Relaxed structures from a DFT study of these cases:
- an O vacancy with added 2 F near the interface of amorphous HfO2 on amorphous In2O3
- an O vacancy near the interface of amorphous HfO2 on amorphous In2O3

They can include metastable forms and reference structures, such as a clean host or a free molecule. Learned potentials proposed many of the starting structures, and made any amorphous part.

A periodic cell (F2Hf40In52O157, charge +3, net moment 1 μB), relaxed in r2SCAN:
251
Lattice="11 0 0 0 11 0 0 0 26.2338" pbc="T T T"
O 10.899 9.48 0.013
Hf 7.732 8.145 0.2
O 5.861 9.488 0.25
Hf 5.553 5.5 0.301
O 9.54 7.167 0.302
O 1.102 0.8 0.548
O 10.988 4.55 0.452
In 1.842 5.627 0.517
In 9.819 0.202 0.609
O 3.869 6.464 0.568
O 7.752 0.859 0.715
O 2.725 3.652 0.982
O 2.723 9.583 1.183
In 0.774 2.815 1.279
In 5.772 0.365 1.374
In 4.379 8.32 1.398
O 3.814 1.256 1.579
O 6.484 7.241 1.646
O 8.659 9.364 1.669
O 9.928 1.95 1.855
In 10.666 8.377 1.89
In 7.98 2.894 2.02
O 5.59 4.636 2.086
O 1.478 7.222 2.103
In 2.152 0.176 2.445
O 6.15 2.051 2.6
In 4.211 3.088 2.662
O 1.105 5.089 2.871
O 8.303 4.771 2.999
O 0.216 10.23 3.058
O 1.421 2.064 3.228
O 5.631 10.207 3.225
In 7.475 9.205 3.334
In 6.553 5.96 3.401
O 4.266 7.573 3.401
In 10.172 5.421 3.609
O 10.055 7.536 3.756
In 10.342 1.452 3.881
In 2.475 6.496 3.875
O 8.31 2.043 4.078
O 3.508 4.54 4.17
In 6.402 1.013 4.538
O 7.165 7.595 4.509
O 2.672 10.618 4.508
O 4.417 2.075 4.587
O 10.485 3.496 4.611
In 1.59 3.675 4.679
In 4.263 9.129 4.843
O 7.921 10.461 4.925
In 0.79 9.598 5.012
O 2.268 8.1 5.308
O 6.492 5.047 5.356
In 8.363 3.638 5.483
O 1.312 5.617 5.623
In 8.953 7.57 5.647
O 10.745 0.504 5.685
O 9.305 5.547 5.711
In 4.853 3.8 5.779
In 3.283 0.983 6.031
O 5.111 10.77 6.131
O 6.74 2.449 6.186
O 1.812 2.501 6.411
O 10.376 8.916 6.467
O 4.661 8.016 6.642
In 8.999 10.593 6.657
In 6.083 6.43 7.01
In 2.707 6.766 7.027
In 10.78 5.099 7.147
O 4.284 5.303 7.191
O 7.596 7.932 7.208
O 4.243 2.443 7.367
O 9.635 3.197 7.374
In 0.243 1.675 7.513
F 2.053 10.843 7.534
In 6.034 1.468 7.848
In 5.687 9.461 7.885
O 7.416 10.849 8.07
O 1.664 5.026 8.152
O 10.198 0.078 8.361
O 10.186 6.685 8.43
In 2.947 3.503 8.57
O 7.305 5.271 8.575
O 1.798 7.736 8.606
In 0.173 8.997 8.601
O 4.657 0.147 8.94
In 8.197 7.245 9.149
O 5.948 7.896 9.223
O 1.488 2.03 9.29
In 8.684 3.571 9.329
O 6.627 2.489 9.582
O 9.41 8.942 9.723
In 2.635 0.198 9.777
O 10.527 4.337 9.819
In 0.899 6.037 9.796
In 8.67 10.921 9.988
O 4.051 4.174 10.143
In 6.021 4.581 10.106
O 1.141 9.929 10.402
O 9.33 1.868 10.606
In 5.423 1.021 10.826
O 6.723 10.351 10.858
In 0.356 2.849 11.034
F 3.868 9.735 11.039
O 7.859 7.396 11.235
In 5.307 8.01 11.182
O 3.484 1.436 11.278
O 7.821 4.312 11.281
O 3.312 7.163 11.268
O 0.392 7.141 11.446
O 1.624 4.649 11.501
O 5.665 5.924 11.698
In 9.657 8.29 11.814
In 1.97 8.609 11.839
In 3.632 5.255 11.995
O 9.003 10.305 12.091
O 6.741 1.125 12.422
In 8.299 2.631 12.42
O 0.921 1.56 12.717
In 7.587 5.934 12.7
O 10.231 3.662 12.835
In 0.194 5.496 12.907
In 2.967 2.256 13.132
O 4.477 3.639 13.131
O 5.73 8.66 13.154
In 7.174 10.17 13.239
O 0.156 9.019 13.309
In 10.508 10.985 13.303
O 9.469 6.752 13.4
O 2.974 8.936 13.652
O 9.266 1.554 13.997
O 7.159 3.361 14.137
O 1.613 3.885 14.188
O 4.008 6.016 14.215
O 3.682 0.95 14.581
Hf 0.096 2.639 14.592
O 6.751 5.927 14.589
O 0.783 6.412 14.707
Hf 4.466 8.028 14.733
O 8.632 9.162 14.679
Hf 5.4 4.272 14.83
In 2.236 10.422 14.857
O 6.907 0.31 15.114
O 0.516 0.542 15.134
Hf 10.322 7.895 15.057
Hf 2.413 5.465 15.524
Hf 7.948 2.172 15.614
O 9.663 3.613 15.636
O 1.054 8.817 15.801
O 3.585 3.815 15.928
O 6.088 8.341 15.86
O 3.797 9.726 16.135
Hf 4.928 0.601 16.206
O 9.226 6.463 16.244
O 5.908 2.56 16.271
O 3.231 7.193 16.305
Hf 7.139 6.793 16.442
Hf 8.094 10.053 16.463
O 9.18 0.778 16.563
O 0.9 2.469 16.594
O 5.695 5.321 16.726
O 10.103 9.225 16.817
Hf 9.401 4.7 17.306
Hf 0.124 0.805 17.413
O 1.754 5.046 17.379
O 6.281 10.681 17.447
O 8.052 3.188 17.479
Hf 2.325 8.529 17.484
O 3.666 1.152 17.623
Hf 2.589 3.122 17.665
O 7.878 8.35 17.704
O 1.508 10.397 17.88
Hf 6.262 3.955 18.024
O 7.669 5.59 18.246
O 0.708 7.487 18.181
O 4.419 3.415 18.567
O 10.63 4.445 18.801
Hf 9.972 8.583 18.834
O 8.546 10.338 18.781
O 10.099 1.559 19.031
O 1.521 1.672 18.951
Hf 6.614 9.653 19.113
O 3.214 9.049 19.238
Hf 2.96 0.161 19.398
Hf 1.235 5.813 19.392
O 5.881 7.824 19.381
O 3.171 6.296 19.557
O 2.162 3.89 19.655
O 9.087 7.177 19.894
O 5.016 10.723 19.886
Hf 0.261 2.921 20.147
O 6.16 4.444 20.093
Hf 7.176 6.372 20.224
O 10.535 9.87 20.257
Hf 8.978 0.567 20.419
Hf 4.122 3.644 20.538
Hf 4.072 7.649 20.547
O 7.244 1.769 20.585
O 0.533 7.394 20.681
O 3.691 1.678 20.79
O 7.24 10.207 21.035
O 0.316 4.887 21.204
O 1.958 10.726 21.212
O 9.616 2.455 21.342
O 8.468 5.106 21.288
Hf 5.669 0.748 21.535
O 5.518 6.623 21.529
Hf 7.492 3.456 21.826
Hf 0.88 9.076 21.752
Hf 9.932 6.505 21.856
O 1.125 2.442 22
O 3.238 4.713 21.995
O 7.844 7.558 21.995
O 5.411 2.819 22.15
O 2.822 8.029 22.074
O 9.364 0.09 22.365
O 10.049 8.497 22.657
O 4.289 10.888 22.717
Hf 2.509 1.032 22.822
Hf 8.085 9.529 22.876
Hf 1.357 4.415 23.03
O 6.505 4.747 23.207
O 0.667 6.42 23.245
Hf 10.276 1.746 23.278
Hf 6.549 6.766 23.396
O 6.819 0.291 23.489
O 8.266 2.76 23.509
Hf 4.491 4.366 23.616
O 6.201 8.797 23.642
O 0.853 0.547 23.817
O 3.036 2.792 23.814
O 1.195 8.99 23.844
O 9.221 6.253 23.914
O 10.814 3.608 24.035
O 4.62 6.394 24.026
Hf 2.669 7.282 24.035
O 2.532 5.198 24.531
Hf 5.068 10.28 24.521
Hf 10.503 7.837 24.7
O 8.617 8.998 24.8
O 3.177 0.387 24.872
O 9.396 1.087 25.004
O 3.565 8.88 24.955
Hf 7.471 1.748 25.082
In 9.429 4.692 25.306
O 6.929 6.539 25.443
O 5.002 3.868 25.524
O 5.52 1.118 25.551
O 1.306 7.339 25.642
Hf 1.815 10.055 25.56
In 3.595 2.212 25.858
O 7.88 3.562 26.173

A periodic cell (F2Hf40In52O157, charge +4), relaxed in r2SCAN:
251
Lattice="11 0 0 0 11 0 0 0 26.2338" pbc="T T T"
O 7.82 3.755 0.016
O 10.924 9.513 0.036
Hf 7.746 8.173 0.2
Hf 5.762 5.434 0.339
O 9.559 7.155 0.263
O 5.897 9.489 0.291
O 0.072 4.583 0.42
In 1.933 5.667 0.451
O 4.033 6.4 0.482
In 9.849 0.264 0.625
O 1.106 0.827 0.615
O 7.758 0.946 0.746
O 2.767 3.692 1.013
O 2.804 9.613 1.207
In 4.394 8.258 1.346
In 5.776 0.366 1.418
In 0.804 2.909 1.428
O 3.818 1.279 1.615
O 6.606 7.146 1.619
O 8.71 9.379 1.649
O 9.948 2.002 1.915
In 10.746 8.33 1.886
O 1.497 7.114 2.05
In 7.978 2.894 2.072
O 5.637 4.595 2.136
In 2.174 0.164 2.494
O 6.159 2.026 2.671
In 4.232 3.083 2.703
O 1.006 4.76 2.944
O 0.25 10.174 3.068
O 8.268 4.715 3.165
O 5.663 10.181 3.244
O 1.415 1.977 3.317
O 4.329 7.477 3.349
In 7.54 9.219 3.313
In 6.471 5.989 3.464
In 10.174 5.387 3.66
In 2.444 6.42 3.772
O 10.07 7.505 3.753
In 10.337 1.412 3.936
O 8.312 2 4.111
O 3.504 4.53 4.179
O 7.155 7.634 4.492
O 2.704 10.547 4.537
In 6.393 0.964 4.58
O 4.388 2.057 4.621
In 1.608 3.601 4.718
O 10.47 3.426 4.795
In 4.299 9.053 4.798
O 7.966 10.441 4.928
In 0.804 9.519 5.007
O 2.283 8.013 5.226
In 8.283 3.662 5.442
O 6.435 5.076 5.417
O 1.29 5.578 5.587
In 8.926 7.556 5.628
O 10.77 0.429 5.712
O 9.27 5.538 5.711
In 4.836 3.769 5.815
In 3.297 0.915 6.054
O 5.151 10.737 6.123
O 6.716 2.447 6.189
O 1.83 2.437 6.45
O 10.398 8.843 6.492
O 4.63 7.982 6.615
In 9.017 10.528 6.671
In 10.775 4.976 7.044
In 2.67 6.706 6.956
In 6.014 6.401 7.127
O 4.212 5.246 7.223
O 7.6 7.908 7.205
O 4.242 2.386 7.399
O 9.633 3.145 7.438
In 0.227 1.64 7.52
F 2.034 10.746 7.558
In 6.04 1.424 7.847
In 5.71 9.398 7.872
O 1.594 4.919 8.129
O 7.424 10.803 8.067
O 10.186 0.047 8.384
O 10.119 6.404 8.472
O 1.683 7.625 8.528
In 2.933 3.455 8.578
O 7.293 5.187 8.584
In 0.246 9.1 8.59
O 4.672 0.065 8.905
In 8.201 7.164 9.113
O 5.889 7.703 9.102
O 1.466 1.98 9.308
In 8.674 3.51 9.341
O 6.64 2.421 9.582
O 9.46 8.846 9.665
In 2.677 0.185 9.767
In 0.874 5.952 9.767
O 10.482 4.3 9.998
In 8.607 10.815 9.985
O 4.03 4.173 10.131
In 6.005 4.494 10.108
O 1.206 9.883 10.357
O 9.296 1.798 10.604
In 5.494 0.837 10.818
O 6.647 10.058 10.808
In 0.321 2.697 11.072
O 3.361 7.141 11.147
In 5.418 8.049 11.11
F 3.876 9.707 11.055
O 3.558 1.409 11.223
O 7.853 7.365 11.184
O 7.793 4.269 11.294
O 0.428 7.073 11.421
O 1.642 4.568 11.487
O 5.665 5.92 11.663
In 9.691 8.251 11.752
In 1.997 8.553 11.792
In 3.637 5.258 11.962
O 8.989 10.254 12.045
In 8.255 2.573 12.419
O 6.669 1.2 12.461
In 7.588 5.907 12.653
O 0.935 1.487 12.762
O 10.21 3.594 12.853
In 0.193 5.416 12.858
In 2.974 2.209 13.053
O 4.453 3.63 13.108
In 7.077 10.21 13.056
O 5.757 8.596 13.171
O 0.201 8.967 13.245
O 9.47 6.732 13.333
O 3.013 8.854 13.598
In 10.261 10.789 13.579
O 9.21 1.523 14.022
O 7.184 3.401 14.193
O 1.605 3.87 14.178
O 3.982 6.003 14.193
O 6.662 5.934 14.5
O 3.601 0.907 14.557
Hf 0.127 2.575 14.563
O 8.803 9.306 14.628
O 0.786 6.352 14.658
Hf 4.478 8.006 14.724
In 2.137 10.338 14.7
Hf 5.367 4.214 14.806
Hf 10.374 7.789 15.013
O 6.814 0.264 15.075
O 0.472 0.519 15.186
Hf 2.415 5.437 15.498
Hf 7.92 2.158 15.614
O 9.678 3.474 15.688
O 0.912 8.878 15.781
O 3.58 3.778 15.914
O 6.171 8.336 15.878
O 9.188 6.273 16.056
O 3.736 9.71 16.063
Hf 4.847 0.585 16.162
O 5.87 2.506 16.252
Hf 7.144 6.674 16.301
O 3.209 7.178 16.294
Hf 7.94 10.057 16.351
O 9.125 0.664 16.581
O 0.955 2.465 16.579
O 5.692 5.271 16.683
O 9.581 8.668 17.026
Hf 9.4 4.657 17.288
Hf 2.224 8.595 17.306
O 1.798 5.035 17.378
O 8.202 8.257 17.383
Hf 0.045 0.883 17.454
O 8.019 3.164 17.485
O 6.233 10.678 17.467
O 3.567 1.052 17.62
Hf 2.592 3.113 17.657
Hf 6.261 3.959 18.037
O 0.756 7.431 18.118
O 0.889 10.191 18.089
O 7.686 5.617 18.196
O 4.446 3.336 18.563
O 10.656 4.48 18.777
O 8.576 10.25 18.874
O 1.498 1.667 18.975
O 10.036 1.659 19.043
Hf 10.316 8.736 19.087
O 3.16 9.178 19.075
O 6.021 7.945 19.188
Hf 6.599 9.812 19.214
Hf 1.294 5.847 19.339
Hf 2.965 0.23 19.49
O 2.187 3.912 19.635
O 3.211 6.367 19.58
O 9.103 7.355 19.873
O 4.98 10.694 20.05
O 6.146 4.54 20.07
Hf 0.256 2.993 20.154
Hf 7.226 6.481 20.171
Hf 4.078 7.831 20.431
Hf 8.976 0.633 20.488
Hf 4.144 3.7 20.529
O 10.536 10.097 20.53
O 7.225 1.86 20.597
O 0.513 7.632 20.585
O 3.725 1.733 20.808
O 7.247 10.337 21.123
O 0.342 5.02 21.154
O 8.499 5.212 21.236
O 2.004 10.813 21.271
O 9.616 2.553 21.365
O 5.559 6.861 21.391
Hf 5.694 0.844 21.651
Hf 7.507 3.568 21.819
Hf 9.939 6.632 21.846
Hf 0.936 9.198 21.861
O 1.138 2.559 22.002
O 3.245 4.755 21.971
O 7.889 7.651 22.014
O 2.869 8.165 21.997
O 5.418 2.911 22.174
O 9.281 0.257 22.473
O 10.075 8.608 22.711
O 4.282 0 22.795
Hf 2.496 1.139 22.883
Hf 8.12 9.625 22.938
Hf 1.365 4.528 22.993
O 6.484 4.899 23.102
O 0.775 6.589 23.126
Hf 10.261 1.888 23.325
Hf 6.483 6.905 23.333
O 8.221 2.898 23.543
O 6.798 0.428 23.556
Hf 4.491 4.452 23.603
O 6.227 8.929 23.655
O 0.815 0.663 23.811
O 3.052 2.875 23.844
O 4.572 6.512 23.84
O 9.354 6.331 23.897
O 1.259 9.111 23.886
O 10.806 3.769 24.005
Hf 2.692 7.379 23.983
O 2.55 5.288 24.5
Hf 5.067 10.363 24.573
Hf 10.534 7.927 24.713
O 8.655 9.095 24.844
O 3.151 0.462 24.923
O 3.604 8.934 24.984
O 9.397 1.281 25.081
Hf 7.449 1.876 25.127
In 9.458 4.832 25.372
O 6.932 6.616 25.353
O 5.075 3.9 25.472
O 5.517 1.166 25.628
O 1.344 7.393 25.61
Hf 1.855 10.099 25.658
In 3.613 2.281 25.892

A periodic cell (F2Hf40In52O157), relaxed in r2SCAN:
251
Lattice="11 0 0 0 11 0 0 0 26.2338" pbc="T T T"
O 10.913 9.519 0.007
O 9.54 7.176 0.244
Hf 7.728 8.205 0.184
O 5.883 9.517 0.214
Hf 5.535 5.562 0.288
O 0.013 4.613 0.408
In 9.872 0.267 0.604
O 1.103 0.855 0.565
In 1.812 5.754 0.594
O 3.879 6.554 0.57
O 7.767 0.897 0.721
O 2.737 3.727 0.987
O 2.839 9.684 1.117
In 5.761 0.399 1.352
In 0.785 2.946 1.425
In 4.414 8.371 1.504
O 3.802 1.307 1.568
O 8.7 9.366 1.643
O 6.513 7.292 1.669
O 9.945 2.001 1.88
In 10.711 8.345 1.889
In 7.98 2.891 2.02
O 5.579 4.691 2.068
O 1.486 7.271 2.126
In 2.154 0.162 2.435
O 6.13 2.084 2.588
In 4.204 3.14 2.635
O 1.021 4.76 2.894
O 8.253 4.725 3.094
O 0.214 10.191 3.068
O 5.662 10.16 3.12
O 1.396 1.95 3.294
In 7.514 9.162 3.3
In 6.484 5.981 3.445
O 4.295 7.521 3.459
In 10.176 5.358 3.637
O 9.98 7.476 3.737
In 2.393 6.454 3.8
In 10.319 1.385 3.91
O 8.283 1.957 4.04
O 3.49 4.565 4.165
In 6.372 0.948 4.483
O 4.34 2.083 4.513
O 7.111 7.614 4.538
O 2.69 10.495 4.464
O 10.428 3.407 4.729
In 1.574 3.608 4.664
O 7.966 10.408 4.888
In 4.304 9.036 4.956
In 0.805 9.513 5.01
O 2.287 8.011 5.339
In 8.299 3.582 5.433
O 6.421 5.048 5.393
O 1.237 5.566 5.571
O 10.755 0.402 5.696
O 9.242 5.485 5.707
In 8.899 7.503 5.653
In 4.825 3.734 5.758
In 3.242 0.929 5.92
O 5.131 10.817 5.981
O 6.675 2.412 6.121
O 1.769 2.414 6.384
O 10.39 8.787 6.471
In 9.034 10.49 6.639
O 4.696 7.995 6.766
In 10.744 4.891 7.048
In 2.623 6.627 7.001
In 6.01 6.307 7.148
O 4.183 5.169 7.213
O 4.193 2.318 7.319
O 9.602 3.025 7.349
O 7.617 7.817 7.294
F 2.012 10.73 7.411
In 0.243 1.578 7.544
In 5.959 1.257 7.693
O 7.446 10.749 7.994
O 1.574 4.848 8.113
In 5.872 9.186 8.202
O 10.251 10.918 8.381
In 2.983 3.457 8.532
O 7.301 4.975 8.548
O 10.106 6.325 8.461
O 1.675 7.476 8.587
In 0.225 8.909 8.618
O 4.614 10.866 8.797
In 8.234 6.944 9.161
O 5.908 7.273 9.161
O 1.579 1.926 9.288
In 8.658 3.376 9.28
O 6.38 2.3 9.476
In 2.665 0.13 9.591
O 9.469 8.714 9.743
In 0.755 5.802 9.806
O 10.561 3.977 9.86
In 8.659 10.661 9.98
In 5.981 4.39 10.128
O 3.979 4.06 10.213
O 1.459 9.658 10.243
O 6.545 9.721 10.345
O 8.902 1.663 10.468
In 5.663 0.623 10.652
In 0.448 2.661 11.174
O 7.805 4.139 11.226
O 7.861 7.116 11.236
In 5.661 7.81 11.206
O 3.707 0.786 11.279
O 3.536 7.33 11.32
O 0.374 7.054 11.437
F 10.922 0.512 11.478
O 1.626 4.693 11.542
O 5.7 5.726 11.777
In 9.584 8.124 11.876
In 1.921 8.481 11.898
In 3.609 5.325 11.986
O 8.726 10.068 12.105
In 8.179 2.433 12.35
O 6.577 1.019 12.442
O 10.208 3.554 12.783
In 7.662 5.627 12.786
O 1.381 1.903 12.947
In 3.425 2 12.889
In 0.179 5.441 13.018
O 4.437 3.7 13.164
O 5.745 8.66 13.151
O 0.113 8.971 13.276
In 7.069 10.204 13.411
In 10.237 10.841 13.382
O 9.447 6.652 13.457
O 3.045 9.074 13.562
O 9.206 1.546 13.978
O 7.178 3.507 14.073
O 3.986 6.093 14.209
O 1.356 4.201 14.401
Hf 0.173 2.63 14.539
O 3.789 0.937 14.6
O 6.741 6.008 14.619
O 0.844 6.632 14.691
Hf 4.456 8.118 14.739
Hf 5.363 4.372 14.839
O 8.764 9.342 14.753
In 2.227 10.507 14.794
O 0.434 0.52 15.052
O 6.895 0.405 15.191
Hf 10.485 8.054 15.171
Hf 2.393 5.571 15.548
Hf 7.951 2.292 15.584
O 9.67 3.652 15.616
O 6.147 8.455 15.804
O 1.188 8.94 15.758
O 3.554 3.898 15.929
O 3.824 9.796 16.118
Hf 4.939 0.649 16.246
O 5.903 2.678 16.238
O 9.262 6.59 16.293
Hf 7.152 6.889 16.443
O 3.332 7.247 16.358
O 9.13 0.924 16.591
O 0.936 2.404 16.555
Hf 8.113 10.158 16.552
O 5.673 5.431 16.738
O 10.094 9.535 16.985
Hf 9.416 4.769 17.257
Hf 0.075 0.772 17.4
O 1.706 5.096 17.389
Hf 2.295 8.611 17.397
O 8.033 3.294 17.455
O 6.257 10.736 17.505
O 3.67 1.228 17.649
Hf 2.558 3.161 17.643
O 7.857 8.422 17.752
O 1.545 10.479 17.918
Hf 6.242 4.049 18.005
O 0.671 7.542 18.125
O 7.661 5.665 18.238
O 4.394 3.502 18.549
O 10.601 4.483 18.788
Hf 9.959 8.66 18.836
O 8.471 10.432 18.838
O 10.089 1.587 19.036
O 1.498 1.727 18.96
O 3.186 9.084 19.232
Hf 6.577 9.701 19.151
Hf 2.93 0.206 19.39
Hf 1.209 5.869 19.364
O 5.846 7.862 19.376
O 2.13 3.939 19.644
O 3.155 6.297 19.583
O 9.075 7.22 19.9
O 4.978 10.771 19.911
Hf 0.245 2.97 20.128
O 6.143 4.507 20.084
Hf 7.164 6.432 20.204
O 10.516 9.942 20.262
Hf 8.95 0.642 20.432
Hf 4.09 3.716 20.518
Hf 4.039 7.692 20.521
O 7.215 1.835 20.589
O 0.519 7.467 20.645
O 3.674 1.751 20.79
O 7.191 10.274 21.071
O 0.297 4.959 21.187
O 1.943 10.788 21.22
O 9.593 2.528 21.335
O 8.438 5.171 21.297
Hf 5.636 0.817 21.536
O 5.503 6.681 21.531
Hf 0.873 9.133 21.739
Hf 7.464 3.519 21.828
Hf 9.912 6.569 21.835
O 1.103 2.511 21.997
O 3.214 4.768 21.991
O 7.824 7.637 21.979
O 5.386 2.891 22.148
O 2.804 8.077 22.059
O 9.344 0.16 22.373
O 10.037 8.562 22.64
O 4.276 10.954 22.722
Hf 2.489 1.096 22.824
Hf 8.07 9.593 22.878
Hf 1.331 4.486 23.023
O 6.491 4.799 23.217
O 0.646 6.49 23.231
Hf 10.257 1.824 23.276
Hf 6.548 6.817 23.38
O 6.808 0.344 23.51
O 8.23 2.791 23.497
Hf 4.466 4.424 23.613
O 6.201 8.846 23.649
O 0.832 0.628 23.814
O 3.015 2.853 23.818
O 1.187 9.063 23.823
O 9.188 6.326 23.881
O 10.763 3.699 24.003
O 4.619 6.449 24.03
Hf 2.664 7.336 24.022
O 2.52 5.263 24.51
Hf 5.064 10.331 24.525
Hf 10.502 7.907 24.678
O 8.627 9.067 24.797
O 3.163 0.45 24.862
O 3.563 8.943 24.894
O 9.396 1.152 25.007
Hf 7.47 1.8 25.092
In 9.425 4.808 25.332
O 6.923 6.59 25.44
O 4.985 3.925 25.519
O 5.512 1.176 25.558
O 1.313 7.418 25.617
Hf 1.83 10.094 25.568
In 3.555 2.267 25.866
O 7.893 3.614 26.176

A periodic cell (F2Hf40In52O157), relaxed in r2SCAN:
251
Lattice="11 0 0 0 11 0 0 0 26.2338" pbc="T T T"
O 7.774 3.702 0.005
O 9.56 7.132 0.236
Hf 7.73 8.1 0.219
Hf 5.787 5.363 0.34
O 5.819 9.392 0.312
O 0.007 4.559 0.407
In 1.878 5.629 0.435
O 4.039 6.308 0.436
In 9.814 0.23 0.645
O 1.04 0.839 0.58
O 7.717 0.895 0.738
O 2.717 3.651 0.99
O 2.734 9.704 1.09
In 4.131 8.205 1.216
In 5.72 0.292 1.422
In 0.753 2.908 1.447
O 3.776 1.25 1.603
O 6.748 6.944 1.572
O 8.684 9.377 1.617
In 10.809 8.278 1.848
O 9.902 1.972 1.932
O 1.655 7.201 1.932
In 7.922 2.852 2.079
O 5.601 4.545 2.143
In 2.11 0.149 2.473
O 6.114 1.97 2.638
In 4.201 3.045 2.693
O 0.986 4.75 2.918
O 0.258 10.105 3.076
O 8.199 4.656 3.205
O 4.404 7.433 3.217
O 1.375 1.959 3.322
In 7.591 9.264 3.329
O 5.68 10.194 3.309
In 6.384 6.006 3.458
In 10.132 5.355 3.63
In 2.442 6.347 3.647
O 9.986 7.45 3.64
In 10.308 1.434 3.983
O 8.267 1.957 4.105
O 3.484 4.509 4.159
O 7.091 7.672 4.454
O 2.76 10.54 4.501
In 6.386 0.962 4.605
O 4.412 2.071 4.623
In 1.54 3.646 4.705
In 4.303 8.993 4.717
O 10.401 3.439 4.805
O 2.346 7.922 4.998
In 0.838 9.483 5.046
O 7.958 10.437 4.985
In 8.238 3.665 5.401
O 6.355 5.13 5.434
O 1.22 5.622 5.592
In 8.838 7.55 5.603
O 10.808 0.458 5.737
O 9.189 5.541 5.685
In 4.798 3.792 5.823
In 3.288 0.948 6.012
O 6.705 2.478 6.213
O 5.177 10.831 6.237
O 1.839 2.508 6.399
O 10.265 8.82 6.389
O 4.604 8.021 6.587
In 9.077 10.558 6.699
In 2.571 6.832 6.912
In 10.702 5.008 7.02
F 1.733 9.325 6.974
O 4.095 5.281 7.225
In 5.935 6.402 7.203
O 7.528 7.894 7.209
O 4.249 2.43 7.427
O 9.641 3.134 7.489
In 0.297 1.699 7.58
F 2.22 0.393 7.777
In 6.01 1.399 7.855
In 5.719 9.397 7.881
O 7.466 10.819 8.105
O 1.438 4.821 8.151
O 10.296 0.034 8.403
O 10.117 6.521 8.371
In 2.972 3.603 8.541
O 7.252 5.181 8.62
In 0.334 8.991 8.588
O 1.762 7.469 8.707
O 4.693 0.022 9.075
In 8.25 7.158 9.087
O 5.861 7.696 9.107
In 8.67 3.511 9.364
O 1.484 2.16 9.457
O 6.623 2.409 9.6
O 9.524 8.857 9.695
In 0.752 5.926 9.775
In 2.665 0.393 9.85
In 8.675 10.819 9.985
O 10.358 4.393 10.148
O 4.02 4.188 10.196
In 6.01 4.485 10.193
O 1.388 9.884 10.359
O 9.315 1.806 10.632
In 5.616 0.848 10.878
O 6.677 10.013 10.876
In 0.315 2.851 11.137
O 7.893 7.311 11.18
In 5.651 8.026 11.167
O 7.788 4.259 11.337
O 3.56 7.428 11.298
O 3.655 1.158 11.493
O 0.427 7.133 11.451
O 1.662 4.716 11.573
O 5.716 5.916 11.728
In 9.667 8.26 11.811
In 1.967 8.566 11.883
In 3.65 5.423 11.981
O 9.045 10.289 12.051
O 6.739 1.213 12.533
In 8.282 2.601 12.458
In 7.632 5.881 12.746
O 0.937 1.556 12.779
O 10.219 3.668 12.924
In 0.177 5.51 12.942
In 3.001 2.308 13.131
O 4.471 3.724 13.135
O 5.834 8.666 13.202
In 7.183 10.261 13.196
O 0.209 9.027 13.29
O 9.467 6.8 13.419
In 10.418 10.94 13.435
O 3.122 9.09 13.553
O 9.252 1.571 14.047
O 7.21 3.514 14.206
O 1.619 3.897 14.234
O 3.962 6.104 14.167
Hf 0.115 2.644 14.627
O 6.686 6.05 14.591
O 3.627 1.044 14.654
O 0.762 6.416 14.744
Hf 4.526 8.109 14.717
O 8.781 9.358 14.651
Hf 5.402 4.338 14.822
In 2.242 10.448 14.819
Hf 10.439 8.023 15.133
O 6.882 0.359 15.155
O 0.49 0.543 15.182
Hf 2.429 5.518 15.523
Hf 7.925 2.214 15.634
O 9.685 3.643 15.67
O 1.2 8.834 15.706
O 6.193 8.458 15.842
O 3.594 3.874 15.942
O 3.858 9.761 16.085
Hf 4.925 0.631 16.207
O 5.893 2.612 16.276
O 9.213 6.548 16.264
O 3.343 7.189 16.34
Hf 7.137 6.853 16.461
Hf 8.073 10.078 16.48
O 9.128 0.835 16.608
O 0.89 2.458 16.622
O 5.694 5.373 16.727
O 10.04 9.366 16.889
Hf 9.39 4.754 17.291
Hf 0.082 0.776 17.417
O 1.731 5.067 17.368
Hf 2.27 8.537 17.372
O 8.037 3.243 17.487
O 6.253 10.735 17.495
O 3.662 1.179 17.647
Hf 2.568 3.137 17.654
O 7.843 8.384 17.764
O 1.508 10.426 17.877
Hf 6.239 3.994 18.012
O 0.657 7.492 18.106
O 7.649 5.627 18.251
O 4.398 3.45 18.562
O 10.603 4.464 18.789
Hf 9.923 8.628 18.805
O 8.492 10.387 18.828
O 1.49 1.681 18.967
O 10.068 1.577 19.053
Hf 6.582 9.683 19.129
O 3.168 9.065 19.181
O 5.839 7.846 19.335
Hf 2.923 0.165 19.37
Hf 1.206 5.836 19.351
O 3.141 6.289 19.546
O 2.128 3.904 19.637
O 9.058 7.202 19.898
O 4.964 10.712 19.927
Hf 0.232 2.938 20.136
O 6.141 4.459 20.09
Hf 7.15 6.403 20.2
O 10.512 9.912 20.239
Hf 8.943 0.602 20.441
Hf 4.098 3.666 20.53
Hf 4.029 7.691 20.471
O 7.207 1.799 20.606
O 0.507 7.424 20.618
O 3.675 1.703 20.791
O 7.194 10.248 21.07
O 0.283 4.909 21.18
O 1.929 10.765 21.214
O 8.435 5.134 21.278
O 9.577 2.494 21.363
Hf 5.628 0.775 21.542
O 5.478 6.66 21.454
Hf 0.853 9.101 21.703
Hf 7.454 3.496 21.838
Hf 9.912 6.527 21.822
O 1.089 2.467 21.994
O 3.196 4.715 21.977
O 7.801 7.592 21.993
O 2.796 8.099 22.008
O 5.376 2.849 22.161
O 9.339 0.122 22.39
O 10.024 8.52 22.616
O 4.266 10.924 22.744
Hf 2.472 1.065 22.821
Hf 8.065 9.551 22.889
Hf 1.325 4.439 23.001
O 6.451 4.805 23.175
O 0.708 6.475 23.155
Hf 10.227 1.798 23.305
Hf 6.434 6.831 23.336
O 6.798 0.341 23.544
O 8.205 2.809 23.546
Hf 4.444 4.396 23.618
O 6.157 8.859 23.619
O 2.996 2.82 23.811
O 1.171 9.062 23.794
O 0.816 0.618 23.854
O 9.292 6.263 23.879
O 4.516 6.455 23.86
O 10.766 3.665 24.007
Hf 2.619 7.322 23.954
O 2.504 5.219 24.506
Hf 5.029 10.299 24.543
Hf 10.488 7.869 24.66
O 8.601 8.996 24.784
O 3.146 0.431 24.857
O 9.35 1.156 25.046
O 3.526 8.893 24.953
Hf 7.409 1.776 25.111
In 9.417 4.763 25.341
O 6.901 6.574 25.329
O 5.035 3.817 25.476
Hf 1.75 10.129 25.532
O 5.484 1.077 25.617
O 1.29 7.356 25.565
In 3.56 2.228 25.88
O 10.877 9.49 26.229
